Relaxed structures: I41/amd CaCrO4(100) on P63/mmc MoTe2(0001)

1 cell of CaCrO4(100) on 4 of MoTe2(0001), with [001] along [1-100]; the film is strained by −1.7% and −1.8% in the plane and +1.0% along its normal. The learned potential PET-MAD placed the film on the substrate, for up to three pairs of terminations. DFT then relaxed up to 6 Å on each side of the interface, with the rest of the substrate held and the rest of the film rigid, and the same atoms of each slab alone.

The interface (10 Ca, 10 Cr, 16 Mo, 40 O and 32 Te atoms), relaxed in r2SCAN+rVV10:
108
Lattice="0 6.1415 0 -7.0916 0 0 0 0 57.6" pbc="T T F"
Te -5.324 1.024 6.561
Te -1.778 1.024 6.561
Te -3.551 4.094 6.561
Te -0.005 4.094 6.561
Mo -3.553 2.048 8.35
Mo -0.007 2.048 8.35
Mo -5.326 5.119 8.35
Mo -1.78 5.119 8.35
Te -5.325 1.024 10.144
Te -1.779 1.024 10.144
Te -3.552 4.094 10.144
Te -0.006 4.094 10.144
Te -3.546 2.047 13.622
Te 0 2.047 13.622
Te -5.319 5.118 13.622
Te -1.773 5.118 13.622
Mo -5.319 1.024 15.417
Mo -1.773 1.024 15.417
Mo -3.546 4.094 15.417
Mo 0 4.094 15.417
Te -3.546 2.047 17.212
Te 0 2.047 17.212
Te -5.319 5.118 17.212
Te -1.773 5.118 17.212
Te -5.319 1.024 20.741
Te -1.773 1.024 20.741
Te -3.546 4.094 20.741
Te 0 4.094 20.741
Mo -3.546 2.047 22.537
Mo 0 2.047 22.537
Mo -5.319 5.118 22.537
Mo -1.773 5.118 22.537
Te -5.319 1.024 24.332
Te -1.773 1.024 24.332
Te -3.546 4.094 24.332
Te 0 4.094 24.332
Te -7.08 2.012 27.829
Te -3.538 2.012 27.829
Te -5.309 5.088 27.829
Te -1.764 5.084 27.827
Mo -5.308 0.992 29.63
Mo -1.764 0.99 29.623
Mo -7.081 4.06 29.616
Mo -3.537 4.058 29.618
Te -7.088 2.019 31.408
Te -3.53 2.017 31.411
Te -5.31 5.075 31.419
Te -1.763 5.075 31.412
O -1.736 1.04 33.956
O -5.321 1.549 33.973
O -3.048 3.083 35.109
O -4.007 5.636 35.124
Cr -5.298 0.518 35.212
Cr -1.758 2.059 35.203
O -0.462 3.078 35.166
O -6.595 5.641 35.184
Ca -5.299 3.579 35.301
Ca -1.756 5.142 35.285
O -1.791 1.106 36.542
O -5.263 1.466 36.552
O -5.28 4.112 37.565
O -1.773 4.591 37.561
Ca -1.76 0.533 38.845
O -0.458 2.584 38.817
O -6.595 6.118 38.82
Ca -5.294 2.029 38.852
O -3.047 2.615 38.899
Cr -1.74 3.595 38.863
Cr -5.313 5.107 38.866
O -4.006 6.086 38.904
O -5.38 4.136 40.175
O -1.674 4.562 40.176
O -1.833 1.067 41.148
O -5.221 1.494 41.15
Cr -5.315 0.538 42.484
Cr -1.737 2.021 42.485
O -3.011 3.019 42.486
O -0.425 3.023 42.487
Ca -5.287 3.602 42.484
Ca -1.764 5.098 42.485
O -6.626 5.676 42.483
O -4.04 5.683 42.482
O -1.834 1.065 43.82
O -5.22 1.491 43.821
O -5.378 4.137 44.793
O -1.675 4.565 44.795
Ca -1.76 0.535 46.132
Ca -5.294 2.022 46.131
O -3.048 2.621 46.075
O -0.457 2.584 46.142
Cr -1.737 3.596 46.105
Cr -5.315 5.105 46.105
O -6.595 6.116 46.143
O -4.005 6.079 46.079
O -5.294 4.109 47.404
O -1.761 4.589 47.406
O -1.768 1.103 48.443
O -5.283 1.453 48.441
Ca -5.299 3.556 49.653
Ca -1.752 5.133 49.658
Cr -5.295 0.507 49.791
Cr -1.755 2.042 49.796
O -0.46 3.061 49.842
O -6.589 5.628 49.83
O -4.005 5.625 49.848
O -3.043 3.067 49.856
O -1.75 1.01 51.026
O -5.303 1.535 51.023

The strained slab of I41/amd CaCrO4(100) alone (10 Ca, 10 Cr and 40 O atoms), relaxed in r2SCAN+rVV10:
60
Lattice="0 6.1415 0 -7.0916 0 0 0 0 30.24" pbc="T T F"
O -1.734 1.004 6.579
O -5.314 1.522 6.58
O -3.042 3.06 7.746
O -4.005 5.61 7.749
Cr -5.294 0.497 7.814
Cr -1.753 2.031 7.812
O -0.459 3.055 7.79
O -6.588 5.615 7.793
Ca -5.295 3.545 7.94
Ca -1.752 5.124 7.94
O -1.779 1.086 9.162
O -5.267 1.444 9.163
O -5.282 4.095 10.201
O -1.769 4.579 10.201
Ca -1.759 0.522 11.47
Ca -5.292 2.011 11.47
O -3.047 2.603 11.535
O -0.456 2.571 11.457
Cr -1.738 3.581 11.501
Cr -5.312 5.093 11.5
O -6.594 6.105 11.456
O -4.004 6.072 11.535
O -5.379 4.125 12.811
O -1.673 4.551 12.811
O -1.832 1.056 13.784
O -5.22 1.483 13.785
Cr -5.314 0.527 15.12
Cr -1.736 2.01 15.12
O -3.01 3.008 15.121
O -0.424 3.013 15.122
Ca -5.286 3.591 15.12
Ca -1.763 5.087 15.121
O -6.626 5.665 15.118
O -4.039 5.671 15.117
O -1.833 1.054 16.455
O -5.219 1.48 16.456
O -5.378 4.126 17.429
O -1.674 4.554 17.43
O -3.047 2.61 18.71
Cr -1.736 3.585 18.74
Cr -5.314 5.094 18.74
O -4.004 6.068 18.714
Ca -1.759 0.524 18.767
Ca -5.293 2.011 18.766
O -0.456 2.574 18.777
O -6.594 6.105 18.779
O -5.293 4.098 20.04
O -1.76 4.578 20.041
O -1.767 1.092 21.078
O -5.282 1.442 21.077
Ca -5.298 3.545 22.289
Ca -1.751 5.122 22.294
Cr -5.294 0.496 22.426
Cr -1.754 2.031 22.432
O -3.042 3.057 22.491
O -0.459 3.05 22.478
O -6.588 5.617 22.466
O -4.004 5.614 22.484
O -1.749 0.999 23.662
O -5.302 1.524 23.659
